Relaxed crystal structures

LuCuOTe (P4/nmm), relaxed in r2SCAN+rVV10:
{"group": "P4/nmm", "origin": 2, "cell": {"a": 3.894, "c": 9.317}, "sites": [["Cu", "2a", 0.75, 0.25, 0], ["Lu", "2c", 0.25, 0.25, 0.3877], ["Te", "2c", 0.25, 0.25, 0.8086], ["O", "2b", 0.75, 0.25, 0.5]]}

LuHTe (P-6m2), relaxed in r2SCAN+rVV10:
{"group": "P-6m2", "cell": {"a": 3.896, "c": 4.126}, "sites": [["Lu", "1a", 0, 0, 0], ["H", "1c", "1/3", "2/3", 0], ["Te", "1f", "2/3", "1/3", 0.5]]}

Lu3H2Te3F (P-62m), relaxed in r2SCAN+rVV10:
{"group": "P-62m", "cell": {"a": 6.837, "c": 4.164}, "sites": [["Lu", "3f", 0.3388, 0, 0], ["Te", "3g", 0.6595, 0, 0.5], ["F", "1a", 0, 0, 0], ["H", "2c", "1/3", "2/3", 0]]}

Lu3H2Te3F (P-6m2), relaxed in r2SCAN+rVV10:
{"group": "P-6m2", "cell": {"a": 3.95, "c": 12.483}, "sites": [["Te", "1a", 0, 0, 0], ["Te", "2g", 0, 0, 0.3274], ["Lu", "2h", "1/3", "2/3", 0.1642], ["Lu", "1d", "1/3", "2/3", 0.5], ["H", "2i", "2/3", "1/3", 0.1639], ["F", "1f", "2/3", "1/3", 0.5]]}

Lu2CTe (P-3m1), relaxed in r2SCAN+rVV10:
{"group": "P-3m1", "cell": {"a": 3.664, "c": 7.008}, "sites": [["C", "1a", 0, 0, 0], ["Lu", "2d", "1/3", "2/3", 0.1822], ["Te", "1b", 0, 0, 0.5]]}

Lu2CTe (R-3m), relaxed in PBEsol:
{"group": "R-3m", "cell": {"a": 3.679, "c": 20.322}, "sites": [["C", "3a", 0, 0, 0], ["Te", "3b", 0, 0, 0.5], ["Lu", "6c", 0, 0, 0.272]]}

BaAuTeF (P42/ncm), relaxed in r2SCAN+rVV10:
{"group": "P4_2/ncm", "origin": 2, "cell": {"a": 4.637, "c": 19.248}, "sites": [["Au", "4d", 0, 0, 0], ["Ba", "4e", 0.25, 0.25, 0.1794], ["Te", "4e", 0.25, 0.25, 0.8952], ["F", "4b", 0.75, 0.25, 0.75]]}

BaAuTeF (P-6m2), relaxed in r2SCAN+rVV10:
{"group": "P-6m2", "cell": {"a": 4.587, "c": 5.695}, "sites": [["Ba", "1a", 0, 0, 0], ["F", "1c", "1/3", "2/3", 0], ["Au", "1d", "1/3", "2/3", 0.5], ["Te", "1f", "2/3", "1/3", 0.5]]}
